Relaxed structures from a DFT study of these cases:
- HfCl4 adsorbed on a full inhibitor layer of (3-aminopropyl)triethoxysilane (bound by APTES + H* → SiC7H18NO2* + C2H6O; 1.4 per nm²) on amorphous SiO2 with 4.1 OH per nm²
- the reaction O-H* + HfCl4 → O-HfCl3* + HCl at a full inhibitor layer of (3-aminopropyl)triethoxysilane (bound by APTES + H* → SiC7H18NO2* + C2H6O; 1.4 per nm²) on amorphous SiO2 with 4.1 OH per nm²
- the reaction [C7H17NO2Si]H* + HfCl4 → [C7H17NO2Si]HfCl3* + HCl at a full inhibitor layer of (3-aminopropyl)triethoxysilane (bound by APTES + H* → SiC7H18NO2* + C2H6O; 1.4 per nm²) on amorphous SiO2 with 4.1 OH per nm²
- HfCl4 adsorbed on a full inhibitor layer of (3-aminopropyl)triethoxysilane (bound by APTES + H* → SiC7H18NO2* + C2H6O; 1.4 per nm²), less one molecule per cell, on amorphous SiO2 with 4.1 OH per nm²
- the reaction O-H* + HfCl4 → O-HfCl3* + HCl at a full inhibitor layer of (3-aminopropyl)triethoxysilane (bound by APTES + H* → SiC7H18NO2* + C2H6O; 1.4 per nm²), less one molecule per cell, on amorphous SiO2 with 4.1 OH per nm²
- the reaction [C7H17NO2Si]H* + HfCl4 → [C7H17NO2Si]HfCl3* + HCl at a full inhibitor layer of (3-aminopropyl)triethoxysilane (bound by APTES + H* → SiC7H18NO2* + C2H6O; 1.4 per nm²), less one molecule per cell, on amorphous SiO2 with 4.1 OH per nm²

They can include metastable forms and reference structures, such as a clean host or a free molecule. Learned potentials proposed many of the starting structures, and made any amorphous part.

A slab (C7Cl4H29HfNO62Si30), relaxed in r2SCAN+rVV10 with the first 34 atoms held:
134
Lattice="12.0481 0 0 -0.1842 12.0409 0 0 0 27.5" pbc="T T F"
H 6.495 8.504 6
H 1.397 2.37 6.221
H 5.891 4.253 6.189
H 11.44 11.547 6.235
O 0.269 11.591 6.618
O 0.771 2.226 6.933
O 8.161 3.645 7.092
H 10.633 4.226 7.212
Si 6.606 3.958 7.436
Si 6.571 8.685 7.449
Si 0.771 0.764 7.654
O 7.192 10.182 7.743
H 2.94 4.14 7.884
Si 9.444 3.98 8.027
O 5.941 2.668 8.148
O 7.549 7.546 8.092
O 5.076 8.57 8.086
O 2.237 0.405 8.21
O 6.488 5.182 8.481
O 9.145 0.083 8.704
O 11.695 0.874 8.784
O 9.067 5.368 8.81
O 3.884 10.753 8.875
O 9.703 2.679 8.951
Si 7.654 6.183 8.968
Si 7.948 10.878 9
Si 3.326 0.06 9.347
Si 10.2 1.178 9.301
Si 4.285 9.267 9.312
O 8.806 9.659 9.647
O 2.968 8.441 9.835
O 6.863 11.426 10.101
O 5.329 9.28 10.562
O 2.308 11.819 10.685
Si 3.012 4.308 9.335
O 3.022 5.903 9.472
O 4.472 1.165 9.662
Si 5.364 2.516 9.67
O 4.376 3.744 9.989
O 1.796 3.643 10.181
O 7.289 6.466 10.51
Si 2.857 7.029 10.586
O 6.52 2.637 10.819
O 10.342 1.088 10.9
Si 9.191 9.463 11.214
O 1.417 6.804 11.3
O 10.688 9.978 11.441
O 11.715 3.264 11.554
O 4.129 7.043 11.603
Si 1.277 3.333 11.685
O 8.994 7.952 11.738
Si 7.106 11.486 11.708
O 9.044 3.171 11.79
Si 10.447 2.34 11.931
Si 4.97 8.412 11.928
O 7.967 0.86 12.012
Si 7.611 2.428 12.006
Si 7.648 7.067 11.957
Si 2.001 0.314 12.124
O 8.177 10.354 12.106
O 1.971 1.951 12.223
O 0.302 11.861 12.277
O 6.402 7.962 12.526
O 1.612 4.592 12.697
Si 11.48 10.584 12.708
O 5.871 11.343 12.745
Si 1.111 6.151 12.753
O 3.979 9.277 12.866
O 7.932 5.884 13.008
O 0.419 9.377 13.142
O 11.612 6.243 13.263
O 2.721 11.639 13.265
O 10.74 1.782 13.407
O 7.134 2.716 13.534
O 1.881 7.145 13.8
O 10.442 11.15 13.828
Si 3.349 10.304 13.956
H 5.161 4.5 14.258
Si 1.142 8.523 14.317
Si 5.946 11.282 14.402
Si 10.36 0.602 14.455
H 7.964 10.298 14.531
Si 8.393 5.84 14.564
O 8.781 0.823 14.732
Si 7.467 1.766 14.844
Si 11.121 6.729 14.76
O 9.538 6.996 14.751
H 3.559 2.823 14.916
O 9.19 4.465 14.921
H 3.838 5.402 14.944
O 2.273 9.513 14.887
O 7.082 10.261 14.911
O 4.53 10.746 14.942
O 6.236 0.741 14.991
C 4.637 4.692 15.201
O -0.09 8.021 15.249
H 8.72 3.814 15.499
O 7.134 6.087 15.515
C 4.048 3.37 15.731
H 1.851 4.68 15.669
H 10.762 4.799 15.671
O 11.286 0.677 15.762
O 11.47 5.482 15.798
H 1.245 3.201 15.967
H 4.848 2.717 16.085
O 7.699 2.696 16.133
H 4.119 8.108 16.133
H 5.87 8.428 16.128
H 11.158 1.396 16.404
N 1.716 3.99 16.406
Si 5.826 5.554 16.355
H 7.04 3.247 16.648
C 5.025 8.115 16.748
C 3.059 3.549 16.876
O 5.257 6.778 17.226
H 2.912 2.618 17.425
O 6.315 4.407 17.436
Cl 1.872 6.845 17.408
Cl 10.876 3.168 17.601
H 3.422 4.292 17.589
H 4.643 10.046 17.585
Hf 0.298 5.128 17.906
C 4.855 9.033 17.931
H 8.135 5.086 18.193
H 5.765 9.053 18.533
C 7.166 4.749 18.574
H 4.027 8.697 18.556
Cl 10.619 6.512 18.718
H 7.807 2.721 18.917
H 6.69 5.578 19.101
C 7.319 3.537 19.453
H 6.348 3.197 19.817
Cl 1.327 4.275 19.813
H 7.941 3.791 20.313

A slab (C7H29NO62Si30), relaxed in r2SCAN+rVV10 with the first 34 atoms held:
129
Lattice="12.0481 0 0 -0.1842 12.0409 0 0 0 27.5" pbc="T T F"
H 6.495 8.504 6
H 1.397 2.37 6.221
H 5.891 4.253 6.189
H 11.44 11.547 6.235
O 0.269 11.591 6.618
O 0.771 2.226 6.933
O 8.161 3.645 7.092
H 10.633 4.226 7.212
Si 6.606 3.958 7.436
Si 6.571 8.685 7.449
Si 0.771 0.764 7.654
O 7.192 10.182 7.743
H 2.94 4.14 7.884
Si 9.444 3.98 8.027
O 5.941 2.668 8.148
O 7.549 7.546 8.092
O 5.076 8.57 8.086
O 2.237 0.405 8.21
O 6.488 5.182 8.481
O 9.145 0.083 8.704
O 11.695 0.874 8.784
O 9.067 5.368 8.81
O 3.884 10.753 8.875
O 9.703 2.679 8.951
Si 7.654 6.183 8.968
Si 7.948 10.878 9
Si 3.326 0.06 9.347
Si 10.2 1.178 9.301
Si 4.285 9.267 9.312
O 8.806 9.659 9.647
O 2.968 8.441 9.835
O 6.863 11.426 10.101
O 5.329 9.28 10.562
O 2.308 11.819 10.685
Si 3.019 4.295 9.328
O 3.02 5.89 9.461
O 4.47 1.163 9.659
Si 5.366 2.512 9.668
O 4.384 3.744 9.991
O 1.805 3.59 10.141
O 7.3 6.451 10.515
Si 2.852 7.021 10.57
O 6.527 2.612 10.808
O 10.337 1.098 10.904
Si 9.18 9.47 11.219
O 1.397 6.799 11.254
O 11.715 3.282 11.522
O 10.656 10.018 11.502
Si 1.281 3.316 11.65
O 4.13 7.028 11.582
O 8.998 7.959 11.727
Si 7.089 11.493 11.707
O 9.026 3.175 11.789
Si 10.442 2.371 11.911
Si 4.972 8.393 11.918
Si 7.593 2.433 12.023
Si 7.664 7.059 11.958
Si 1.996 0.286 12.135
O 7.953 0.857 12.063
O 8.143 10.341 12.109
O 1.938 1.926 12.217
O 0.31 11.811 12.35
O 6.409 7.949 12.515
O 1.663 4.588 12.62
Si 1.138 6.139 12.716
O 5.834 11.324 12.712
Si 11.406 10.604 12.805
O 3.981 9.251 12.861
O 8.001 5.912 13.027
O 11.674 6.179 13.298
O 2.732 11.611 13.265
O 10.745 1.852 13.403
O 0.219 9.353 13.354
O 7.078 2.77 13.52
O 1.927 7.179 13.702
O 10.348 11.255 13.874
Si 3.356 10.27 13.956
H 7.809 10.088 14.204
H 4.498 5.274 14.405
Si 1.133 8.46 14.358
Si 5.936 11.294 14.367
Si 10.286 0.729 14.463
H 2.455 3.517 14.589
Si 8.376 5.965 14.611
O 8.757 1.045 14.841
O 9.654 6.962 14.819
O 6.2 0.749 14.936
Si 7.351 1.879 14.882
Si 11.215 6.524 14.854
O 2.263 9.489 14.879
O 7.154 10.357 14.856
O 4.542 10.716 14.938
O 8.845 4.492 15.126
H 5.096 3.969 15.406
C 4.616 4.953 15.447
O 7.084 6.505 15.388
O 0.087 7.777 15.394
H 9.763 4.502 15.48
O 11.27 0.948 15.748
C 2.526 3.551 15.676
O 11.343 5.221 15.782
H 0.698 2.615 15.942
H 0.123 4.581 15.898
H 2.623 5.699 15.85
H 3.121 2.683 15.988
C 3.232 4.827 16.106
O 7.161 2.731 16.229
N 1.153 3.483 16.219
H 7.683 3.548 16.252
Si 5.805 6.082 16.315
H 11.24 0.287 16.442
O 4.969 7.41 16.732
H 6.119 9.12 16.786
H 1.193 3.465 17.235
H 3.312 4.83 17.2
H 3.727 9.658 17.315
C 5.529 8.505 17.47
O 6.529 5.359 17.595
H 5.228 3.813 18.048
C 4.407 9.302 18.09
H 6.202 8.117 18.244
C 5.877 4.535 18.557
H 4.809 10.167 18.621
H 3.843 8.691 18.797
H 6.66 3.957 19.053
H 4.319 5.942 19.078
C 5.102 5.357 19.566
H 5.768 6.05 20.083
H 4.636 4.707 20.31

A slab (C7Cl4H29HfNO62Si30), relaxed in r2SCAN+rVV10 with the first 34 atoms held:
134
Lattice="12.0481 0 0 -0.1842 12.0409 0 0 0 27.5" pbc="T T F"
H 6.495 8.504 6
H 1.397 2.37 6.221
H 5.891 4.253 6.189
H 11.44 11.547 6.235
O 0.269 11.591 6.618
O 0.771 2.226 6.933
O 8.161 3.645 7.092
H 10.633 4.226 7.212
Si 6.606 3.958 7.436
Si 6.571 8.685 7.449
Si 0.771 0.764 7.654
O 7.192 10.182 7.743
H 2.94 4.14 7.884
Si 9.444 3.98 8.027
O 5.941 2.668 8.148
O 7.549 7.546 8.092
O 5.076 8.57 8.086
O 2.237 0.405 8.21
O 6.488 5.182 8.481
O 9.145 0.083 8.704
O 11.695 0.874 8.784
O 9.067 5.368 8.81
O 3.884 10.753 8.875
O 9.703 2.679 8.951
Si 7.654 6.183 8.968
Si 7.948 10.878 9
Si 3.326 0.06 9.347
Si 10.2 1.178 9.301
Si 4.285 9.267 9.312
O 8.806 9.659 9.647
O 2.968 8.441 9.835
O 6.863 11.426 10.101
O 5.329 9.28 10.562
O 2.308 11.819 10.685
Si 3.009 4.314 9.337
O 3.014 5.907 9.487
O 4.471 1.165 9.661
Si 5.362 2.517 9.669
O 4.374 3.745 9.988
O 1.791 3.655 10.184
O 7.305 6.455 10.519
Si 2.847 7.035 10.601
O 6.519 2.63 10.821
O 10.339 1.09 10.9
Si 9.203 9.464 11.207
O 1.413 6.816 11.329
O 10.7 9.992 11.403
O 11.718 3.264 11.566
O 4.126 7.047 11.611
Si 1.28 3.35 11.691
O 9.006 7.957 11.735
Si 7.113 11.477 11.705
O 9.043 3.167 11.791
Si 10.45 2.34 11.933
Si 4.973 8.413 11.928
O 7.968 0.85 12.023
Si 7.613 2.42 12.004
Si 7.665 7.067 11.963
Si 2.01 0.336 12.119
O 8.189 10.351 12.105
O 1.99 1.973 12.22
O 0.302 11.906 12.267
O 6.41 7.961 12.522
O 1.61 4.607 12.707
Si 11.5 10.603 12.662
O 5.876 11.316 12.734
Si 1.098 6.166 12.786
O 3.983 9.285 12.863
O 7.968 5.911 13.041
O 0.486 9.42 13.046
O 11.616 6.25 13.327
O 2.738 11.666 13.255
O 10.726 1.78 13.412
O 7.143 2.703 13.536
O 1.875 7.172 13.827
O 10.438 11.137 13.779
Si 3.351 10.323 13.943
H 5.347 4.502 14.062
Si 1.134 8.581 14.276
Si 10.363 0.574 14.435
H 7.926 10.171 14.415
Si 5.953 11.248 14.388
H 3.992 5.483 14.525
H 3.448 3.025 14.598
Si 8.402 5.929 14.611
O 8.798 0.834 14.772
Si 7.457 1.74 14.84
Si 11.162 6.766 14.845
O 9.568 7.033 14.803
C 4.716 4.758 14.92
O 2.263 9.557 14.872
O 7.095 10.235 14.895
O 4.534 10.739 14.939
O 6.242 0.706 14.974
O 9.07 4.505 15.062
O -0.126 8.173 15.19
C 4.01 3.485 15.42
H 8.43 3.846 15.445
O 7.109 6.26 15.503
H 1.327 3.975 15.557
O 11.316 0.6 15.729
H 4.752 2.742 15.724
H 2.174 5.333 15.752
H 5.627 8.376 15.834
O 11.608 5.706 15.941
O 7.602 2.689 16.131
H 10.071 3.981 16.23
N 1.875 4.491 16.243
Si 5.762 5.63 16.191
H 11.219 1.33 16.351
H 3.957 8.421 16.442
H 6.912 3.254 16.591
C 3.073 3.703 16.601
C 4.989 8.185 16.702
H 2.727 2.75 17.003
O 5.036 6.786 17.039
Cl 10.621 3.311 17.27
O 6.2 4.463 17.275
H 3.578 4.224 17.417
H 5.369 10.065 17.651
Hf 0.333 5.47 17.764
Cl 1.834 7.252 17.915
C 5.448 9.002 17.883
H 6.488 8.779 18.128
H 7.256 5.801 18.482
C 6.81 4.806 18.556
H 7.617 4.087 18.712
H 4.825 8.79 18.754
Cl 10.532 6.392 18.916
Cl 1.156 3.886 19.334
H 4.982 5.468 19.469
C 5.775 4.741 19.649
H 5.334 3.744 19.706
H 6.24 4.966 20.61

A slab (C7Cl3H28HfNO62Si30), relaxed in r2SCAN+rVV10 with the first 34 atoms held:
132
Lattice="12.0481 0 0 -0.1842 12.0409 0 0 0 27.5" pbc="T T F"
H 6.495 8.504 6
H 1.397 2.37 6.221
H 5.891 4.253 6.189
H 11.44 11.547 6.235
O 0.269 11.591 6.618
O 0.771 2.226 6.933
O 8.161 3.645 7.092
H 10.633 4.226 7.212
Si 6.606 3.958 7.436
Si 6.571 8.685 7.449
Si 0.771 0.764 7.654
O 7.192 10.182 7.743
H 2.94 4.14 7.884
Si 9.444 3.98 8.027
O 5.941 2.668 8.148
O 7.549 7.546 8.092
O 5.076 8.57 8.086
O 2.237 0.405 8.21
O 6.488 5.182 8.481
O 9.145 0.083 8.704
O 11.695 0.874 8.784
O 9.067 5.368 8.81
O 3.884 10.753 8.875
O 9.703 2.679 8.951
Si 7.654 6.183 8.968
Si 7.948 10.878 9
Si 3.326 0.06 9.347
Si 10.2 1.178 9.301
Si 4.285 9.267 9.312
O 8.806 9.659 9.647
O 2.968 8.441 9.835
O 6.863 11.426 10.101
O 5.329 9.28 10.562
O 2.308 11.819 10.685
Si 3.015 4.307 9.336
O 3.019 5.901 9.482
O 4.472 1.164 9.661
Si 5.369 2.514 9.673
O 4.38 3.743 9.99
O 1.799 3.636 10.178
O 7.291 6.467 10.511
Si 2.852 7.031 10.593
O 6.52 2.626 10.831
O 10.347 1.092 10.899
Si 9.197 9.461 11.209
O 1.417 6.802 11.317
O 10.695 9.978 11.418
O 11.717 3.269 11.56
O 4.127 7.047 11.609
Si 1.279 3.331 11.682
O 9.002 7.953 11.731
Si 7.111 11.481 11.707
O 9.043 3.163 11.801
Si 10.452 2.339 11.937
Si 4.972 8.414 11.927
O 7.982 0.848 12.014
Si 7.614 2.414 12.019
Si 7.655 7.073 11.957
Si 2.003 0.313 12.123
O 8.179 10.345 12.105
O 1.971 1.95 12.223
O 0.307 11.854 12.277
O 6.406 7.969 12.523
O 1.634 4.584 12.697
Si 11.484 10.574 12.69
O 5.875 11.341 12.742
Si 1.12 6.142 12.771
O 3.986 9.282 12.869
O 7.944 5.912 13.02
O 0.425 9.364 13.114
O 11.64 6.209 13.318
O 2.728 11.645 13.264
O 10.757 1.766 13.405
O 7.133 2.679 13.549
O 1.902 7.143 13.811
O 10.435 11.129 13.803
H 5.441 4.461 13.964
Si 3.352 10.31 13.955
Si 1.141 8.527 14.301
Si 10.38 0.579 14.443
H 3.549 2.953 14.406
H 4.058 5.412 14.406
H 7.918 10.172 14.406
Si 5.956 11.263 14.397
Si 8.422 5.852 14.574
O 8.815 0.824 14.758
C 4.782 4.691 14.806
Si 11.159 6.682 14.832
O 9.578 6.987 14.789
Si 7.492 1.749 14.867
O 9.129 4.435 14.854
O 2.271 9.518 14.878
O 7.084 10.221 14.882
O 4.532 10.751 14.944
O 6.273 0.706 15.011
H 1.505 4.043 15.242
C 4.082 3.398 15.255
O -0.061 8.033 15.261
H 8.737 3.849 15.53
O 7.163 6.173 15.529
H 4.822 2.655 15.559
H 5.371 8.309 15.638
O 11.333 0.6 15.732
H 2.301 5.334 15.799
O 11.574 5.558 15.901
N 1.951 4.417 16.079
Si 5.771 5.555 16.125
O 7.684 2.653 16.183
H 11.359 1.329 16.362
C 3.11 3.56 16.415
H 6.984 3.226 16.6
H 2.717 2.588 16.716
C 5.026 8.125 16.66
H 4.01 8.509 16.755
O 4.953 6.709 16.901
H 3.6 4.001 17.285
O 6.13 4.403 17.252
H 6.979 8.432 17.516
H 5.944 9.862 17.518
Hf 0.208 4.947 17.589
C 5.954 8.78 17.654
Cl 0.157 2.618 18.029
H 7.049 5.769 18.535
C 6.638 4.756 18.568
Cl 1.832 6.288 18.604
H 5.634 8.554 18.673
H 7.461 4.071 18.777
Cl 10.355 5.551 18.854
H 4.725 5.335 19.356
H 5.137 3.628 19.616
C 5.535 4.643 19.589
H 5.921 4.884 20.581

A slab (C7Cl4H29HfNO62Si30), relaxed in r2SCAN+rVV10 with the first 34 atoms held:
134
Lattice="12.0481 0 0 -0.1842 12.0409 0 0 0 27.5" pbc="T T F"
H 6.495 8.504 6
H 1.397 2.37 6.221
H 5.891 4.253 6.189
H 11.44 11.547 6.235
O 0.269 11.591 6.618
O 0.771 2.226 6.933
O 8.161 3.645 7.092
H 10.633 4.226 7.212
Si 6.606 3.958 7.436
Si 6.571 8.685 7.449
Si 0.771 0.764 7.654
O 7.192 10.182 7.743
H 2.94 4.14 7.884
Si 9.444 3.98 8.027
O 5.941 2.668 8.148
O 7.549 7.546 8.092
O 5.076 8.57 8.086
O 2.237 0.405 8.21
O 6.488 5.182 8.481
O 9.145 0.083 8.704
O 11.695 0.874 8.784
O 9.067 5.368 8.81
O 3.884 10.753 8.875
O 9.703 2.679 8.951
Si 7.654 6.183 8.968
Si 7.948 10.878 9
Si 3.326 0.06 9.347
Si 10.2 1.178 9.301
Si 4.285 9.267 9.312
O 8.806 9.659 9.647
O 2.968 8.441 9.835
O 6.863 11.426 10.101
O 5.329 9.28 10.562
O 2.308 11.819 10.685
Si 3.028 4.3 9.327
O 3.061 5.897 9.44
O 4.473 1.159 9.658
Si 5.369 2.507 9.669
O 4.385 3.735 9.996
O 1.804 3.629 10.156
O 7.289 6.464 10.507
Si 2.868 7.015 10.557
O 6.532 2.6 10.809
O 10.329 1.096 10.909
O 1.409 6.771 11.22
Si 9.179 9.468 11.217
O 11.711 3.271 11.519
O 10.649 10.032 11.496
O 4.136 7.025 11.58
Si 1.277 3.325 11.657
O 9.001 7.956 11.729
Si 7.086 11.485 11.708
O 9.021 3.163 11.812
Si 10.44 2.365 11.922
Si 4.974 8.393 11.917
Si 7.584 2.424 12.037
Si 7.661 7.059 11.951
Si 1.994 0.294 12.132
O 7.946 0.847 12.085
O 8.136 10.331 12.107
O 1.948 1.934 12.202
O 0.299 11.84 12.341
O 6.412 7.954 12.518
O 1.62 4.589 12.651
Si 1.111 6.147 12.687
O 5.826 11.307 12.703
Si 11.393 10.633 12.795
O 3.976 9.248 12.854
O 7.99 5.888 12.992
O 11.617 6.241 13.199
O 0.214 9.393 13.346
O 2.722 11.608 13.264
O 10.757 1.864 13.427
O 7.049 2.767 13.525
O 1.882 7.192 13.676
Si 3.348 10.261 13.949
O 10.322 11.281 13.856
H 4.462 5.44 14.113
H 7.74 9.972 14.185
Si 1.112 8.479 14.343
H 3.024 2.937 14.394
Si 5.94 11.281 14.357
Si 10.262 0.74 14.468
Si 8.348 5.91 14.58
Si 11.183 6.569 14.753
O 9.612 6.925 14.804
O 6.198 0.735 14.923
O 8.757 1.107 14.878
Si 7.323 1.9 14.903
H 5.136 4.042 14.907
O 2.261 9.476 14.869
O 7.17 10.367 14.851
O 4.536 10.717 14.927
O 8.812 4.42 15.043
H 0.82 3.203 15.1
C 4.585 4.971 15.097
H 2.445 5.293 15.272
C 2.831 3.178 15.447
H 9.715 4.352 15.391
O 7.066 6.443 15.363
O 0.027 7.803 15.351
O 11.494 5.178 15.528
C 3.204 4.639 15.704
O 11.238 0.832 15.803
N 1.459 2.84 15.805
H 3.523 2.567 16.039
Si 5.689 6.017 16.15
H 3.508 0.551 16.182
O 7.028 2.692 16.26
H 7.428 3.55 16.44
H 11.09 0.113 16.458
H 11.606 5.1 16.483
O 4.851 7.339 16.563
H 3.165 4.814 16.783
H 5.813 9.125 16.899
Cl 2.405 12.035 16.9
Hf 0.597 1.947 17.384
O 6.296 5.213 17.44
C 5.315 8.344 17.478
H 3.391 9.285 17.538
Cl 10.769 3.32 17.853
H 5.007 3.665 17.924
H 6.051 7.91 18.163
C 4.131 8.893 18.235
C 5.498 4.516 18.408
Cl 11.708 11.869 18.426
H 4.719 5.186 18.789
H 3.662 8.112 18.835
H 4.444 9.7 18.9
Cl 2.067 2.726 19.026
H 7.143 3.346 19.142
C 6.392 4.037 19.525
H 6.901 4.879 19.997
H 5.801 3.519 20.282

A slab (C7Cl3H28HfNO62Si30), relaxed in r2SCAN+rVV10 with the first 34 atoms held:
132
Lattice="12.0481 0 0 -0.1842 12.0409 0 0 0 27.5" pbc="T T F"
H 6.495 8.504 6
H 1.397 2.37 6.221
H 5.891 4.253 6.189
H 11.44 11.547 6.235
O 0.269 11.591 6.618
O 0.771 2.226 6.933
O 8.161 3.645 7.092
H 10.633 4.226 7.212
Si 6.606 3.958 7.436
Si 6.571 8.685 7.449
Si 0.771 0.764 7.654
O 7.192 10.182 7.743
H 2.94 4.14 7.884
Si 9.444 3.98 8.027
O 5.941 2.668 8.148
O 7.549 7.546 8.092
O 5.076 8.57 8.086
O 2.237 0.405 8.21
O 6.488 5.182 8.481
O 9.145 0.083 8.704
O 11.695 0.874 8.784
O 9.067 5.368 8.81
O 3.884 10.753 8.875
O 9.703 2.679 8.951
Si 7.654 6.183 8.968
Si 7.948 10.878 9
Si 3.326 0.06 9.347
Si 10.2 1.178 9.301
Si 4.285 9.267 9.312
O 8.806 9.659 9.647
O 2.968 8.441 9.835
O 6.863 11.426 10.101
O 5.329 9.28 10.562
O 2.308 11.819 10.685
Si 3.024 4.302 9.329
O 3.054 5.898 9.453
O 4.474 1.159 9.658
Si 5.369 2.508 9.67
O 4.382 3.735 9.995
O 1.798 3.634 10.156
O 7.295 6.46 10.512
Si 2.867 7.02 10.568
O 6.529 2.602 10.814
O 10.334 1.093 10.906
O 1.412 6.779 11.246
Si 9.187 9.466 11.212
O 11.712 3.273 11.534
O 10.668 10.015 11.47
O 4.137 7.034 11.589
Si 1.279 3.325 11.659
O 9.004 7.957 11.728
Si 7.093 11.485 11.709
O 9.025 3.167 11.799
Si 10.44 2.362 11.919
Si 4.972 8.404 11.924
Si 7.589 2.427 12.035
Si 7.662 7.066 11.954
Si 2.003 0.297 12.134
O 7.952 0.85 12.083
O 8.154 10.338 12.102
O 1.951 1.935 12.195
O 0.309 11.834 12.343
O 6.414 7.965 12.518
O 1.632 4.586 12.657
Si 1.13 6.145 12.712
O 5.84 11.3 12.711
Si 11.412 10.613 12.769
O 3.976 9.261 12.858
O 7.992 5.91 13.015
O 11.643 6.215 13.253
O 0.238 9.377 13.322
O 2.737 11.623 13.263
O 10.741 1.839 13.418
O 7.08 2.776 13.529
O 1.901 7.188 13.703
O 10.328 11.243 13.83
Si 3.365 10.286 13.96
H 4.562 5.406 14.102
H 3.113 2.985 14.243
H 7.712 9.924 14.193
Si 1.138 8.492 14.345
Si 10.251 0.698 14.444
Si 5.953 11.289 14.369
Si 8.362 5.959 14.599
Si 11.2 6.603 14.789
O 9.632 6.97 14.807
O 6.222 0.745 14.92
O 8.778 1.107 14.897
Si 7.343 1.902 14.906
H 5.269 4.048 14.939
O 2.272 9.499 14.87
O 7.203 10.395 14.859
O 4.558 10.715 14.936
H 0.892 3.448 15.003
O 8.823 4.471 15.074
C 4.681 4.959 15.096
C 2.906 3.159 15.304
H 2.552 5.284 15.298
O 7.097 6.517 15.394
O 0.046 7.842 15.364
H 9.707 4.399 15.466
N 1.5 2.875 15.585
O 11.49 5.245 15.64
C 3.303 4.587 15.676
O 11.252 0.712 15.77
H 3.529 2.451 15.861
H 11.493 11.891 15.934
Si 5.722 6.052 16.165
O 7.073 2.715 16.256
H 7.514 3.56 16.4
H 11.607 5.257 16.596
O 4.842 7.355 16.559
H 3.268 4.678 16.765
H 5.924 9.077 16.898
Hf 0.671 1.933 17.101
Cl 1.287 11.703 17.209
H 3.495 9.534 17.266
O 6.327 5.267 17.467
C 5.296 8.38 17.459
Cl 10.69 3.023 17.706
H 5.11 3.64 17.866
C 4.099 9.082 18.051
H 5.911 7.926 18.245
C 5.538 4.5 18.389
H 3.478 8.379 18.609
H 4.423 9.873 18.73
Cl 2.036 2.703 18.844
H 4.714 5.117 18.766
H 7.231 3.412 19.134
C 6.422 4.034 19.519
H 6.856 4.884 20.047
H 5.84 3.442 20.227
